Relaxed crystal structures

Sr3Cu2Cr2O5S2 (I4/mmm), relaxed in r2SCAN:
{"group": "I4/mmm", "cell": {"a": 3.923, "c": 25.642}, "sites": [["Sr", "2b", 0, 0, 0.5], ["Sr", "4e", 0, 0, 0.3598], ["Cr", "4e", 0, 0, 0.0725], ["Cu", "4d", 0, 0.5, 0.25], ["O", "8g", 0, 0.5, 0.08], ["O", "2a", 0, 0, 0], ["S", "4e", 0, 0, 0.1959]]}

SrCu2CoOSe2 (C2), relaxed in r2SCAN:
{"group": "C2", "cell": {"a": 5.697, "b": 5.697, "c": 14.995, "beta": 100.12}, "sites": [["Sr", "4c", 0.05, 0, 0.1098], ["Cu", "4c", 0.0691, 0.7861, 0.684], ["Cu", "4c", 0.1146, 0.2429, 0.694], ["Co", "2a", 0, 0.5006, 0], ["Co", "2b", 0, 0.2652, 0.5], ["O", "4c", 0.25, 0.2507, 0.9998], ["Se", "4c", 0.0948, 0.4973, 0.2114], ["Se", "4c", 0.2247, 0.0327, 0.4103]]}

SrCu2ZnOSe2 (C2), no spin, relaxed in r2SCAN:
{"group": "C2", "cell": {"a": 5.721, "b": 5.73, "c": 15.279, "beta": 100.07}, "sites": [["Sr", "4c", 0.0499, 0, 0.1077], ["Cu", "4c", 0.0586, 0.7874, 0.6869], ["Cu", "4c", 0.1104, 0.2376, 0.7017], ["Zn", "2a", 0, 0.5008, 0], ["Zn", "2b", 0, 0.2584, 0.5], ["O", "4c", 0.2497, 0.2509, 0.9993], ["Se", "4c", 0.0941, 0.4979, 0.2094], ["Se", "4c", 0.2274, 0.037, 0.4048]]}

Cs2CuCoS2Cl (I-4m2), relaxed in r2SCAN:
{"group": "I-4m2", "cell": {"a": 4.006, "c": 22.337}, "sites": [["Cs", "4e", 0, 0, 0.4057], ["Cu", "2c", 0, 0.5, 0.25], ["Co", "2d", 0, 0.5, 0.75], ["S", "4e", 0, 0, 0.1946], ["Cl", "2a", 0, 0, 0]]}

Cs2CuCoS2Cl (Cccm), relaxed in r2SCAN:
{"group": "Cccm", "cell": {"a": 22.296, "b": 5.667, "c": 5.677}, "sites": [["Cs", "8l", 0.1557, 0.7463, 0], ["Co", "4a", 0, 0, 0.25], ["Cu", "4b", 0, 0.5, 0.25], ["S", "8l", 0.0553, 0.239, 0], ["Cl", "4e", 0.25, 0.25, 0]]}

Sr2CuO2F2 (I4/mmm), relaxed in r2SCAN:
{"group": "I4/mmm", "cell": {"a": 3.827, "c": 13.488}, "sites": [["Sr", "4e", 0, 0, 0.3732], ["Cu", "2a", 0, 0, 0], ["O", "4c", 0, 0.5, 0], ["F", "4e", 0, 0, 0.1899]]}
